Relaxed point defects in La4LiCu3O4Se4 (P-42m)

Each is one defect in a periodic cell, named by the atoms that it adds and removes. Nearby atoms may have rearranged, and its site needn't be the most stable one. Unless it was free, the lattice is the bulk crystal's, which may come from another functional.

Li in place of one O atom (Cu12La16Li5O15Se16, charge -1), loosely relaxed in r2SCAN:
64
Lattice="-11.4965 0 0 0 -11.4965 0 -5.7483 -5.7483 8.8569" pbc="T T T"
O -5.737 -11.494 0
O -2.87 -5.743 0.021
O -8.631 -2.851 0.003
O -5.747 -2.869 0.024
O -2.882 -2.876 0.013
O -5.733 -8.658 0.094
O -8.657 -5.747 0.091
O -5.721 -5.717 0.085
La -1.393 -7.2 1.202
La -7.209 -1.387 1.2
La -1.404 -1.4 1.228
La -4.295 -10.066 1.262
La -7.17 -7.16 1.257
La -10.069 -4.298 1.263
La -4.288 -4.282 1.307
La -10.093 -10.072 1.63
Se -9.944 -12.867 2.886
Se -12.878 -9.935 2.894
Se -10.048 -7.205 2.947
Se -4.333 -7.231 2.933
Se -4.426 -12.956 2.967
Se -7.218 -10.036 2.951
Se -12.973 -4.422 2.962
Se -7.246 -4.333 2.951
Cu -13.57 -13.565 3.981
Cu -2.924 -11.333 4.248
Cu -11.336 -2.905 4.278
Cu -8.609 -14.303 4.414
Cu -5.884 -14.347 4.406
Li -11.752 -11.741 4.4
Li -5.777 -11.505 4.438
Cu -14.322 -8.575 4.407
Cu -5.775 -8.624 4.427
Cu -14.346 -5.887 4.403
Li -11.508 -5.771 4.432
Cu -8.612 -5.811 4.423
Li -5.79 -5.788 4.402
Cu -8.604 -11.498 4.49
Cu -11.474 -8.616 4.474
Cu -8.638 -8.628 4.483
Se -4.308 -4.307 5.696
Se -10.093 -10.102 5.896
Se -4.269 -10.049 5.866
Se -7.199 -7.216 5.928
Se -10.044 -4.295 5.861
Se -7.206 -12.925 5.962
Se -12.908 -7.213 5.951
Se -12.951 -12.979 6.375
La -15.817 -12.843 7.543
La -12.842 -15.807 7.565
La -7.218 -15.8 7.605
La -15.794 -7.229 7.603
La -10.077 -12.932 7.682
La -12.925 -10.083 7.681
La -7.212 -10.054 7.653
La -10.056 -7.211 7.65
Li -15.826 -15.847 7.999
O -17.167 -17.177 8.795
O -8.624 -17.227 8.838
O -14.428 -17.087 8.757
O -17.068 -14.444 8.783
O -5.745 -11.491 8.846
O -17.227 -8.627 8.845
O -8.591 -14.377 8.856

Li in place of one O atom (Cu12La16Li5O15Se16, charge +2, atomic moments summing to 0.4 μB), loosely relaxed in r2SCAN:
64
Lattice="-11.4965 0 0 0 -11.4965 0 -5.7483 -5.7483 8.8569" pbc="T T T"
O -11.438 -11.47 0.011
O -2.916 -11.484 0.011
O -8.644 -8.67 0.017
O -2.905 -8.61 0.022
O -0.027 -8.591 0.037
O -11.505 -5.717 0.029
O -8.631 -5.703 0.02
O -5.771 -5.73 0.013
O -2.896 -5.728 0.019
O -2.889 -2.846 0.013
La -4.369 -10.054 1.21
La -4.33 -4.279 1.228
La -10.057 -4.246 1.217
La -10.144 -9.958 1.313
La -7.207 -7.177 1.255
La -1.479 -7.155 1.272
La -1.445 -1.41 1.25
La -7.132 -1.518 1.687
Se -10.048 -12.884 2.935
Se -7.215 -10.068 2.95
Se -12.954 -10.035 2.95
Se -10.044 -7.151 2.934
Se -4.354 -7.159 2.941
Se -12.929 -4.236 2.927
Se -4.306 -12.897 2.985
Se -7.219 -4.286 3.013
Cu -2.944 -5.61 4.349
Cu -11.49 -14.342 4.445
Li -11.506 -11.469 4.439
Cu -3.05 -8.728 4.358
Cu -11.419 -8.636 4.393
Cu -8.647 -8.622 4.412
Cu -5.771 -8.617 4.432
Li -11.497 -5.702 4.392
Cu -2.907 -2.891 4.434
Cu -5.693 -14.372 4.477
Cu -8.733 -14.341 4.468
Cu -8.637 -11.477 4.487
Li -5.748 -11.459 4.489
Cu -14.377 -11.436 4.462
Cu -8.657 -5.76 4.477
Li -5.761 -5.735 4.454
Se -13.015 -7.187 5.695
Se -12.958 -12.914 5.892
Se -7.201 -12.949 5.902
Se -10.068 -10.037 5.929
Se -7.213 -7.192 5.906
Se -10.082 -4.303 5.928
Se -4.342 -10.053 5.964
Se -4.307 -4.306 5.96
La -12.905 -15.67 7.535
La -15.928 -7.224 7.535
La -10.052 -12.916 7.634
La -12.939 -10.101 7.628
La -7.208 -10.061 7.643
La -10.005 -7.188 7.619
La -7.205 -15.772 7.656
La -15.833 -12.918 7.658
Li -12.864 -7.23 8.005
O -11.521 -14.361 8.849
O -11.559 -8.556 8.849
O -14.296 -8.37 8.827
O -11.74 -5.813 8.805
O -5.748 -8.594 8.852

Li in place of one Se atom (Cu12La16Li5O16Se15, charge +1), loosely relaxed in r2SCAN:
64
Lattice="-11.4965 0 0 0 -11.4965 0 -5.7483 -5.7483 8.8569" pbc="T T T"
O -5.742 -11.471 0.003
O -2.868 -11.482 0.004
O -0.005 -11.5 0.008
O -11.493 -8.623 0.004
O -5.747 -8.626 0.002
O -8.629 -5.745 0.001
O -11.484 -2.866 0.009
O -8.641 -2.87 0.009
La -7.178 -7.171 1.184
La -1.449 -7.164 1.168
La -4.302 -4.296 1.198
La -1.459 -1.451 1.188
La -7.171 -1.444 1.179
La -10.05 -10.05 1.267
La -4.304 -10.049 1.267
La -10.049 -4.31 1.266
Se -4.313 -12.955 2.899
Se -4.31 -7.148 2.868
Se -12.965 -4.305 2.905
Se -7.145 -4.312 2.872
Se -10.019 -12.906 3.006
Se -12.917 -10.021 3.001
Se -7.243 -10.036 2.998
Se -10.031 -7.228 3.002
Cu -2.864 -14.339 4.412
Li -5.769 -11.512 4.387
Cu -2.853 -11.549 4.378
Cu -5.724 -8.617 4.377
Cu -2.92 -8.539 4.384
Li -11.511 -5.766 4.386
Li -5.754 -5.761 4.397
Cu -2.874 -5.772 4.406
Cu -8.614 -5.722 4.393
Cu -11.541 -2.852 4.375
Cu -8.538 -2.927 4.371
Cu -5.757 -2.877 4.398
Li -11.425 -11.418 4.453
Cu -8.705 -11.376 4.587
Cu -11.376 -8.697 4.592
Cu -8.954 -8.955 4.731
Se -4.295 -10.06 5.837
Se -7.226 -7.234 5.82
Se -10.064 -4.296 5.839
Se -12.917 -12.92 5.884
Se -7.202 -12.943 5.877
Se -12.933 -7.205 5.887
Se -4.302 -4.311 5.872
Li -9.988 -10.048 7.219
La -12.957 -15.802 7.622
La -7.161 -15.811 7.619
La -10.042 -13.072 7.566
La -15.801 -12.956 7.621
La -13.066 -10.036 7.572
La -7.048 -10.047 7.557
La -15.803 -7.163 7.628
La -10.053 -7.06 7.56
O -11.427 -11.422 8.611
O -8.663 -11.441 8.633
O -8.68 -8.676 8.641
O -11.451 -8.655 8.664
O -14.366 -17.242 8.855
O -14.367 -14.362 8.854
O -8.614 -14.385 8.853
O -17.225 -11.494 8.852

Li in place of one Se atom (Cu12La16Li5O16Se15, charge +3), loosely relaxed in r2SCAN:
64
Lattice="-11.4965 0 0 0 -11.4965 0 -5.7483 -5.7483 8.8569" pbc="T T T"
O -8.619 -11.517 0.038
O -11.517 -8.623 0.037
O -8.625 -8.625 0.038
O -0.024 -0.022 0.034
O -5.755 -11.486 0.067
O -2.895 -11.488 0.084
O -5.747 -8.647 0.052
O -2.895 -8.644 0.069
O -11.488 -5.757 0.071
O -8.644 -5.749 0.054
O -11.491 -2.897 0.086
O -8.639 -2.897 0.075
La -10.082 -10.081 1.165
La -7.16 -7.164 1.183
La -1.48 -7.174 1.232
La -4.309 -4.313 1.197
La -7.175 -1.475 1.229
La -1.474 -1.477 1.247
La -4.322 -10.061 1.317
La -10.064 -4.32 1.313
Se -4.339 -7.175 2.947
Se -7.174 -4.339 2.949
Se -4.339 -12.958 2.975
Se -12.962 -4.333 2.979
Se -10.103 -12.924 3.064
Se -12.933 -10.101 3.063
Se -10.073 -7.316 3.148
Se -7.326 -10.079 3.152
Cu -7.982 -7.988 4.154
Cu -8.364 -11.952 4.287
Li -9.687 -9.685 4.334
Cu -11.95 -8.359 4.28
Li -11.745 -11.743 4.356
Cu -8.556 -2.991 4.445
Cu -14.361 -14.351 4.458
Cu -5.775 -14.386 4.469
Cu -2.935 -11.595 4.479
Li -5.708 -11.53 4.507
Cu -5.604 -8.624 4.487
Cu -2.989 -8.553 4.457
Cu -14.385 -5.777 4.471
Li -5.747 -5.752 4.471
Li -11.526 -5.706 4.506
Cu -8.624 -5.606 4.496
Cu -11.594 -2.93 4.482
Se -4.292 -10.074 5.948
Se -10.074 -4.293 5.948
Se -4.293 -4.299 5.923
Se -7.182 -12.962 6.019
Se -12.936 -12.935 6.001
Se -12.958 -7.183 6.017
Se -7.143 -7.145 6.095
La -12.96 -15.807 7.666
La -7.197 -15.812 7.679
La -15.806 -12.963 7.669
La -10.052 -13.024 7.677
La -13.025 -10.052 7.671
La -7.102 -10.065 7.701
La -15.805 -7.205 7.69
La -10.061 -7.105 7.699
O -11.489 -11.485 8.776
O -8.629 -11.498 8.801
O -11.494 -8.633 8.803
O -8.64 -8.639 8.803

Li in place of one Se atom (Cu12La16Li5O16Se15, charge -1), loosely relaxed in r2SCAN:
64
Lattice="-11.4965 0 0 0 -11.4965 0 -5.7483 -5.7483 8.8569" pbc="T T T"
O -11.495 -11.497 0.027
O -8.638 -11.473 0.022
O -2.846 -8.659 0.018
O -11.472 -8.638 0.029
O -8.615 -8.614 0.013
O -11.47 -5.76 0
O -8.653 -2.843 0.008
La -4.31 -4.307 1.147
La -7.166 -7.166 1.18
La -1.42 -7.194 1.239
La -1.457 -1.46 1.195
La -7.195 -1.419 1.228
La -4.309 -10.061 1.258
La -10.041 -10.043 1.306
La -10.061 -4.307 1.255
Se -4.298 -12.952 2.901
Se -4.318 -7.158 2.902
Se -12.958 -4.282 2.912
Se -7.157 -4.317 2.901
Se -10.026 -12.939 2.961
Se -7.205 -10.068 2.969
Se -12.957 -10.042 2.954
Se -10.061 -7.164 2.951
Cu -14.365 -14.339 4.433
Cu -11.509 -14.338 4.39
Cu -8.573 -14.332 4.391
Cu -14.347 -11.534 4.394
Li -5.774 -11.529 4.405
Li -11.341 -11.338 4.444
Cu -14.327 -8.579 4.391
Cu -5.733 -8.637 4.372
Li -11.521 -5.763 4.405
Li -5.763 -5.767 4.417
Cu -8.631 -5.736 4.391
Cu -2.906 -5.697 4.378
Cu -5.692 -2.91 4.376
Cu -8.937 -8.936 4.723
Cu -11.368 -8.67 4.923
Cu -8.69 -11.373 4.963
Se -7.245 -7.255 5.819
Se -7.065 -13.074 5.91
Se -12.89 -12.897 5.878
Se -4.302 -10.061 5.852
Se -13.062 -7.069 5.906
Se -10.055 -4.3 5.859
Se -4.305 -4.311 5.899
Li -10.141 -10.119 6.488
La -12.952 -15.793 7.631
La -7.16 -15.823 7.639
La -15.795 -12.955 7.636
La -9.976 -13.03 7.587
La -7.126 -10.104 7.579
La -13.03 -9.986 7.582
La -15.821 -7.165 7.634
La -10.092 -7.128 7.579
O -11.437 -11.439 8.648
O -8.661 -8.663 8.715
O -14.362 -11.483 8.849
O -8.598 -11.515 8.812
O -11.507 -8.609 8.788
O -11.512 -17.22 8.853
O -11.485 -14.366 8.855
O -5.753 -8.625 8.85
O -8.625 -5.756 8.851

Li in place of one Se atom (Cu12La16Li5O16Se15, charge -3), loosely relaxed in r2SCAN:
64
Lattice="-11.4965 0 0 0 -11.4965 0 -5.7483 -5.7483 8.8569" pbc="T T T"
O -11.479 -11.485 0.025
O -8.636 -11.466 0.015
O -11.468 -8.637 0.032
O -8.625 -8.626 0.002
La -4.307 -10.069 1.192
La -7.19 -7.185 1.215
La -1.42 -7.19 1.209
La -10.066 -4.307 1.196
La -4.312 -4.307 1.162
La -1.458 -1.452 1.152
La -7.19 -1.421 1.191
La -10.037 -10.036 1.32
Se -7.091 -9.997 2.822
Se -9.994 -7.078 2.844
Se -10.048 -12.923 2.909
Se -4.305 -12.934 2.875
Se -12.944 -10.095 2.891
Se -4.267 -7.161 2.931
Se -12.934 -4.271 2.888
Se -7.163 -4.281 2.918
Cu -11.468 -14.333 4.38
Cu -8.638 -14.278 4.399
Li -5.845 -11.482 4.38
Cu -2.856 -11.513 4.387
Cu -14.259 -8.708 4.412
Cu -5.791 -8.596 4.389
Li -11.482 -5.819 4.379
Cu -8.584 -5.793 4.408
Li -5.709 -5.716 4.393
Cu -2.894 -5.613 4.379
Cu -5.679 -2.888 4.367
Cu -2.916 -2.875 4.383
Li -11.395 -11.389 4.581
Cu -8.887 -8.943 4.678
Cu -11.468 -8.84 5.049
Cu -8.855 -11.467 5.106
Se -4.319 -10.067 5.84
Se -10.048 -4.311 5.843
Se -7.054 -13.063 5.899
Se -12.98 -12.989 5.863
Se -7.084 -7.094 5.887
Se -13.073 -7.049 5.872
Se -4.308 -4.284 5.918
Li -10.038 -10.01 6.386
La -7.176 -10.085 7.51
La -10.085 -7.171 7.502
La -12.959 -15.795 7.612
La -7.154 -15.809 7.619
La -15.798 -12.957 7.622
La -10.036 -12.982 7.601
La -12.98 -10.042 7.585
La -15.81 -7.159 7.608
O -8.683 -8.677 8.674
O -11.507 -14.388 8.823
O -14.38 -11.502 8.82
O -11.484 -11.484 8.815
O -8.611 -11.514 8.838
O -5.747 -11.5 8.801
O -14.397 -8.588 8.846
O -11.508 -8.619 8.813
O -5.764 -8.614 8.805
O -8.618 -5.772 8.798
O -11.5 -5.749 8.795
O -8.581 -14.398 8.854

Li in place of one Se atom (Cu12La16Li5O16Se15, charge +2, atomic moments summing to 0.3 μB), loosely relaxed in r2SCAN:
64
Lattice="-11.4965 0 0 0 -11.4965 0 -5.7483 -5.7483 8.8569" pbc="T T T"
O -11.518 -11.518 0.046
O -8.626 -11.511 0.048
O -8.634 -8.633 0.044
O -5.75 -8.637 0.025
O -2.895 -8.634 0.047
O -8.635 -5.75 0.026
O -5.761 -11.494 0.055
O -2.898 -11.497 0.062
O -11.508 -8.631 0.052
O -11.497 -5.761 0.055
O -11.499 -2.9 0.064
O -8.633 -2.897 0.052
La -10.084 -10.083 1.227
La -7.161 -7.161 1.166
La -1.476 -7.185 1.236
La -4.311 -4.308 1.218
La -7.186 -1.471 1.237
La -4.324 -10.061 1.282
La -10.058 -4.325 1.282
La -1.472 -1.472 1.256
Se -4.341 -7.18 2.944
Se -7.179 -4.34 2.947
Se -10.107 -12.958 3.019
Se -4.341 -12.957 2.971
Se -12.972 -10.112 3.021
Se -12.96 -4.338 2.974
Se -7.322 -10.089 3.139
Se -10.082 -7.309 3.135
Cu -7.968 -7.973 4.093
Cu -8.452 -11.901 4.332
Cu -11.906 -8.441 4.312
Cu -2.973 -8.571 4.444
Cu -8.573 -2.972 4.435
Cu -14.379 -14.371 4.454
Li -11.609 -11.607 4.457
Cu -2.913 -11.591 4.475
Li -5.725 -11.539 4.498
Cu -5.605 -8.643 4.466
Li -5.754 -5.759 4.467
Cu -2.9 -5.766 4.457
Li -11.533 -5.723 4.498
Cu -8.638 -5.606 4.482
Cu -11.583 -2.909 4.47
Cu -5.759 -2.904 4.459
Li -9.619 -9.612 4.676
Se -4.298 -10.08 5.942
Se -10.081 -4.296 5.943
Se -4.308 -4.318 5.937
Se -12.947 -12.951 5.972
Se -7.175 -12.982 5.999
Se -12.975 -7.181 5.997
Se -7.156 -7.159 6.072
La -10.051 -12.987 7.64
La -12.984 -10.051 7.639
La -12.96 -15.811 7.662
La -7.193 -15.81 7.684
La -15.81 -12.962 7.666
La -7.134 -10.075 7.68
La -15.807 -7.197 7.689
La -10.071 -7.137 7.686
O -11.484 -11.481 8.793
O -8.631 -11.499 8.828
O -11.497 -8.633 8.83
O -8.64 -8.64 8.823

Li in place of one Se atom (Cu12La16Li5O16Se15, charge -2, atomic moments summing to 0.5 μB), loosely relaxed in r2SCAN:
64
Lattice="-11.4965 0 0 0 -11.4965 0 -5.7483 -5.7483 8.8569" pbc="T T T"
O -11.493 -11.494 0.015
O -8.637 -11.476 0.014
O -11.478 -8.636 0.024
O -8.626 -8.623 0.002
La -4.309 -10.056 1.214
La -7.182 -7.181 1.211
La -1.432 -7.19 1.215
La -10.058 -4.306 1.217
La -4.315 -4.311 1.164
La -1.457 -1.456 1.172
La -7.193 -1.431 1.197
La -10.045 -10.044 1.303
Se -10.034 -12.915 2.938
Se -4.302 -12.939 2.887
Se -12.939 -10.074 2.917
Se -7.137 -10.024 2.872
Se -4.285 -7.165 2.925
Se -10.03 -7.115 2.879
Se -12.943 -4.276 2.898
Se -7.166 -4.292 2.916
Cu -11.476 -14.332 4.383
Cu -8.627 -14.289 4.4
Li -5.805 -11.502 4.385
Cu -2.851 -11.51 4.392
Cu -14.269 -8.666 4.399
Cu -5.771 -8.619 4.38
Li -11.501 -5.782 4.385
Cu -8.616 -5.766 4.394
Li -5.743 -5.747 4.401
Cu -2.901 -5.645 4.38
Cu -5.676 -2.901 4.37
Cu -2.914 -2.885 4.403
Li -11.362 -11.347 4.543
Cu -8.885 -8.946 4.658
Cu -11.379 -8.701 4.939
Cu -8.731 -11.414 5.003
Se -4.311 -10.058 5.841
Se -7.17 -7.176 5.85
Se -10.051 -4.304 5.848
Se -7.061 -13.069 5.898
Se -12.965 -12.973 5.861
Se -13.064 -7.066 5.879
Se -4.324 -4.315 5.914
Li -10.082 -10.057 6.377
La -7.148 -10.096 7.544
La -10.087 -7.149 7.535
La -12.958 -15.796 7.616
La -7.166 -15.813 7.623
La -15.797 -12.956 7.622
La -10.04 -12.98 7.583
La -12.981 -10.047 7.569
La -15.811 -7.168 7.619
O -8.669 -8.666 8.698
O -11.501 -14.379 8.833
O -8.6 -14.391 8.849
O -14.374 -11.497 8.832
O -11.481 -11.48 8.794
O -8.614 -11.505 8.813
O -5.739 -11.504 8.827
O -14.389 -8.6 8.839
O -11.5 -8.624 8.786
O -5.758 -8.62 8.824
O -8.623 -5.763 8.819
O -11.506 -5.742 8.819

Li in place of one La atom (Cu12La15Li5O16Se16, charge -2), loosely relaxed in r2SCAN:
64
Lattice="-11.4965 0 0 0 -11.4965 0 -5.7483 -5.7483 8.8569" pbc="T T T"
O -5.739 -11.496 0.028
O -2.879 -11.496 0.031
O -5.739 -8.626 0.03
O -2.882 -8.623 0.023
O -2.865 -5.753 0.038
O -11.493 -5.739 0.029
O -8.622 -5.741 0.031
O -5.751 -5.749 0.038
O -11.495 -2.885 0.033
O -8.62 -2.886 0.028
O -5.748 -2.871 0.038
O -2.865 -2.869 0.037
Li -10.066 -10.051 0.396
La -7.264 -7.267 1.23
La -1.363 -7.264 1.226
La -7.262 -1.366 1.228
La -1.37 -1.37 1.23
La -4.305 -10.053 1.26
La -10.054 -4.306 1.264
La -4.303 -4.306 1.263
Se -10.04 -12.952 2.961
Se -4.312 -12.923 2.977
Se -12.952 -10.035 2.964
Se -7.156 -10.048 2.971
Se -10.051 -7.157 2.968
Se -4.314 -7.175 2.957
Se -12.93 -4.306 2.977
Se -7.18 -4.31 2.967
Cu -11.454 -14.363 4.438
Cu -5.765 -14.358 4.445
Cu -14.339 -14.33 4.425
Cu -14.361 -11.455 4.438
Li -11.452 -11.455 4.374
Cu -8.607 -11.473 4.433
Cu -5.722 -8.651 4.436
Cu -2.915 -8.653 4.414
Cu -11.467 -8.609 4.44
Cu -8.644 -8.64 4.402
Cu -14.355 -5.779 4.436
Li -5.76 -5.765 4.434
Li -11.485 -5.749 4.448
Cu -8.65 -5.733 4.439
Cu -8.66 -2.91 4.419
Li -5.747 -11.483 4.451
Se -12.904 -12.907 5.893
Se -7.214 -12.933 5.903
Se -10.05 -10.055 5.93
Se -12.927 -7.216 5.903
Se -7.201 -7.206 5.898
Se -4.295 -4.307 5.871
Se -4.311 -10.064 5.957
Se -10.067 -4.319 5.957
La -7.161 -15.809 7.646
La -15.798 -7.17 7.649
La -12.964 -15.808 7.652
La -15.801 -12.965 7.651
La -10.058 -12.938 7.678
La -12.934 -10.061 7.673
La -7.183 -10.059 7.673
La -10.05 -7.19 7.678
O -14.351 -14.351 8.774
O -5.769 -14.353 8.766
O -14.347 -5.775 8.771
O -5.775 -5.78 8.766

La in place of one O atom (Cu12La17Li4O15Se16, charge +1, atomic moments summing to 1.2 μB), loosely relaxed in r2SCAN:
64
Lattice="-11.4965 0 0 0 -11.4965 0 -5.7483 -5.7483 8.8569" pbc="T T T"
O -2.881 -11.487 0.029
O -11.49 -2.879 0.029
O -5.702 -11.502 0.061
O -5.77 -8.594 0.072
O -2.887 -8.577 0.083
O -8.597 -5.779 0.076
O -11.505 -5.695 0.063
O -5.727 -5.725 0.107
O -2.86 -5.729 0.084
O -8.579 -2.885 0.076
O -5.727 -2.86 0.085
O -2.859 -2.854 0.052
La -7.189 -1.388 1.247
La -1.399 -1.393 1.22
La -4.297 -10.042 1.344
La -1.398 -7.181 1.255
La -7.152 -7.146 1.317
La -10.048 -4.287 1.347
La -10.1 -10.086 1.43
La -4.272 -4.266 1.35
Se -10.045 -12.86 2.942
Se -4.236 -12.715 2.874
Se -7.246 -10.049 2.94
Se -4.335 -7.357 2.946
Se -10.046 -7.235 2.917
Se -12.722 -4.231 2.878
Se -12.858 -10.044 2.951
Se -7.367 -4.332 2.952
Cu -13.962 -13.941 4.216
Li -5.755 -11.513 4.417
Cu -14.333 -11.423 4.45
Cu -14.276 -8.72 4.433
Cu -11.41 -8.648 4.444
Cu -8.648 -5.875 4.448
Li -5.86 -5.862 4.374
Li -11.507 -5.76 4.41
Se -4.125 -4.132 4.405
Cu -11.434 -14.335 4.461
Cu -8.729 -14.254 4.461
Li -11.49 -11.497 4.49
Cu -8.627 -11.462 4.47
Cu -5.852 -8.657 4.462
Cu -8.642 -8.627 4.484
Cu -14.556 -6.221 4.733
Cu -6.223 -3.08 4.729
Se -4.303 -10.029 5.894
Se -10.027 -4.323 5.887
Se -12.881 -12.891 6.041
Se -7.236 -12.86 5.977
Se -10.049 -10.064 5.97
Se -12.836 -7.262 5.955
Se -7.204 -7.211 5.953
La -15.739 -15.731 7.103
La -12.632 -15.845 7.582
La -15.855 -12.628 7.588
La -15.773 -7.397 7.648
La -7.395 -15.773 7.655
La -10.053 -12.878 7.721
La -12.876 -10.055 7.72
La -7.225 -10.031 7.686
La -10.034 -7.223 7.682
O -5.681 -5.68 8.717
O -14.366 -17.135 8.771
O -17.126 -14.371 8.808

La in place of one O atom (Cu12La17Li4O15Se16, charge +3), loosely relaxed in r2SCAN:
64
Lattice="-11.4965 0 0 0 -11.4965 0 -5.7483 -5.7483 8.8569" pbc="T T T"
O -5.717 -11.494 0.011
O -11.503 -8.608 0.015
O -8.613 -8.61 0.038
O -2.883 -8.535 0.012
O -11.497 -5.718 0.014
O -2.865 -5.713 0.021
O -8.532 -2.88 0.023
O -5.707 -2.864 0.023
O -2.754 -2.76 0.021
O -8.601 -0.007 0.007
O -5.745 -8.604 0.052
O -8.607 -5.746 0.057
O -5.742 -5.743 0.08
La -10.036 -10.029 1.233
La -4.283 -10.031 1.228
La -10.035 -4.278 1.228
La -7.194 -7.189 1.349
La -1.421 -7.149 1.317
La -4.271 -4.275 1.254
La -7.15 -1.414 1.322
La -1.548 -1.536 1.858
Se -10.083 -12.913 2.921
Se -12.912 -10.077 2.928
Se -7.155 -10.127 2.9
Se -10.135 -7.15 2.898
Se -4.201 -7.155 2.928
Se -7.152 -4.183 2.928
Se -4.306 -12.929 3.038
Se -12.933 -4.303 3.04
Cu -8.956 -8.961 4.156
Cu -5.503 -8.726 4.301
Li -5.727 -5.721 4.335
Cu -8.728 -5.498 4.266
Cu -8.682 -14.319 4.411
Cu -8.658 -11.507 4.398
Li -5.725 -11.449 4.45
Cu -14.333 -8.671 4.386
Cu -11.496 -8.656 4.381
Cu -11.401 -14.351 4.512
Cu -5.715 -14.388 4.497
Li -11.477 -11.478 4.48
Cu -14.365 -11.419 4.479
Cu -14.388 -5.733 4.503
Li -11.457 -5.72 4.45
Cu -3.017 -3.019 4.509
Se -7.374 -7.361 5.136
Se -12.979 -12.978 5.858
Se -7.187 -12.876 5.855
Se -4.269 -10.054 5.949
Se -12.873 -7.206 5.854
Se -10.046 -4.289 5.947
Se -10.091 -10.096 5.972
Se -4.397 -4.406 6.016
La -7.264 -15.378 7.491
La -15.379 -7.259 7.505
La -7.197 -10.234 7.6
La -10.226 -7.202 7.606
La -12.911 -15.751 7.67
La -15.752 -12.915 7.671
La -10.122 -12.892 7.66
La -12.89 -10.124 7.667
La -6.948 -6.938 7.83
O -8.531 -17.195 8.799
O -5.686 -8.537 8.754

La in place of one O atom (Cu12La17Li4O15Se16, charge +5), loosely relaxed in r2SCAN:
64
Lattice="-11.4965 0 0 0 -11.4965 0 -5.7483 -5.7483 8.8569" pbc="T T T"
O -5.72 -5.723 0.034
O -2.861 -5.642 0.012
O -5.636 -2.858 0.008
O -2.561 -2.565 0.225
La -4.31 -9.984 1.147
La -7.169 -7.164 1.249
La -1.436 -7.183 1.232
La -9.979 -4.313 1.155
La -7.172 -1.433 1.237
La -9.912 -9.909 1.295
La -4.291 -4.289 1.263
La -1.72 -1.716 2.579
Se -10.142 -12.893 2.833
Se -12.904 -10.14 2.841
Se -7.181 -10.022 2.893
Se -10.03 -7.173 2.888
Se -4.291 -7.209 2.932
Se -7.206 -4.283 2.938
Se -4.472 -12.962 3.122
Se -12.98 -4.479 3.122
Cu -8.675 -11.413 4.313
Cu -11.409 -8.682 4.303
Cu -8.696 -8.689 4.332
Cu -2.845 -8.662 4.315
Cu -8.655 -2.819 4.302
Li -5.817 -11.388 4.432
Cu -5.708 -8.637 4.379
Li -11.396 -5.812 4.429
Li -5.763 -5.768 4.369
Cu -8.635 -5.709 4.378
Cu -11.273 -14.385 4.499
Li -11.414 -11.415 4.483
Cu -2.922 -11.283 4.481
Cu -2.931 -5.875 4.509
Cu -5.856 -2.931 4.508
Cu -3.222 -3.237 4.559
Se -13.033 -13.03 5.692
Se -7.28 -12.812 5.799
Se -12.814 -7.294 5.796
Se -7.213 -7.213 5.8
Se -4.321 -10.057 5.894
Se -10.027 -10.027 5.921
Se -10.059 -4.319 5.878
Se -4.481 -4.486 6.073
La -7.389 -15.341 7.275
La -15.339 -7.384 7.289
La -12.94 -15.786 7.609
La -15.79 -12.943 7.609
La -10.102 -12.837 7.596
La -12.832 -10.111 7.606
La -7.155 -10.109 7.614
La -10.1 -7.155 7.611
O -8.589 -17.044 8.609
O -17.044 -8.595 8.63
La -6.725 -6.73 8.606
O -5.787 -14.529 8.81
O -14.359 -14.353 8.833
O -11.507 -14.342 8.797
O -8.655 -14.233 8.785
O -14.343 -11.51 8.8
O -5.742 -11.517 8.843
O -14.228 -8.649 8.79
O -14.517 -5.781 8.816
O -11.516 -5.738 8.836

La in place of one O atom (Cu12La17Li4O15Se16, charge -1), loosely relaxed in r2SCAN:
64
Lattice="-11.4965 0 0 0 -11.4965 0 -5.7483 -5.7483 8.8569" pbc="T T T"
O -5.726 -8.606 0.007
O -5.745 -5.752 0.03
O -2.872 -5.758 0.034
O -8.598 -5.734 0
O -5.727 -2.869 0.022
O -2.893 -2.897 0.125
O -2.895 -11.649 0.254
O -11.687 -2.969 0.399
La -10.074 -10.098 1.101
La -4.246 -10.073 1.218
La -7.204 -7.206 1.239
La -1.409 -7.219 1.209
La -10.048 -4.249 1.224
La -7.193 -1.404 1.189
La -4.327 -4.328 1.259
La -1.703 -1.598 1.881
Se -10.119 -7.18 2.838
Se -10.08 -12.9 2.942
Se -12.924 -10.067 2.935
Se -7.193 -10.106 2.881
Se -4.26 -7.186 2.914
Se -7.173 -4.205 2.897
Se -4.425 -12.89 3.09
Se -12.961 -4.391 3.086
Cu -8.932 -8.907 4.19
Cu -8.706 -5.576 4.236
Cu -5.675 -8.654 4.298
Cu -8.614 -14.306 4.437
Cu -8.655 -11.502 4.407
Cu -11.471 -8.681 4.358
Cu -14.354 -8.642 4.421
Li -11.415 -5.775 4.432
Li -5.777 -5.756 4.402
Cu -11.426 -14.369 4.475
Cu -5.847 -14.352 4.5
Cu -14.382 -14.334 4.534
Cu -14.407 -11.379 4.508
Li -11.455 -11.446 4.453
Li -5.805 -11.397 4.488
Cu -14.336 -5.866 4.468
Se -7.437 -7.305 5.384
Se -12.903 -12.885 5.882
Se -7.209 -12.834 5.941
Se -4.343 -9.977 5.947
Se -12.762 -7.228 5.883
Se -10.026 -4.297 5.912
Se -4.279 -4.272 5.861
Se -10.074 -10.094 5.981
La -15.458 -7.068 7.217
La -7.071 -15.608 7.346
La -12.879 -15.77 7.6
La -15.766 -12.901 7.605
La -10.046 -12.93 7.646
La -12.913 -10.046 7.648
La -7.182 -10.059 7.702
La -9.993 -7.182 7.669
La -6.538 -6.783 8.106
O -14.286 -17.179 8.814
O -8.577 -14.384 8.796
O -17.196 -14.336 8.801
O -14.344 -14.344 8.809
O -17.228 -11.496 8.839
O -14.356 -8.583 8.798
O -11.458 -5.731 8.82
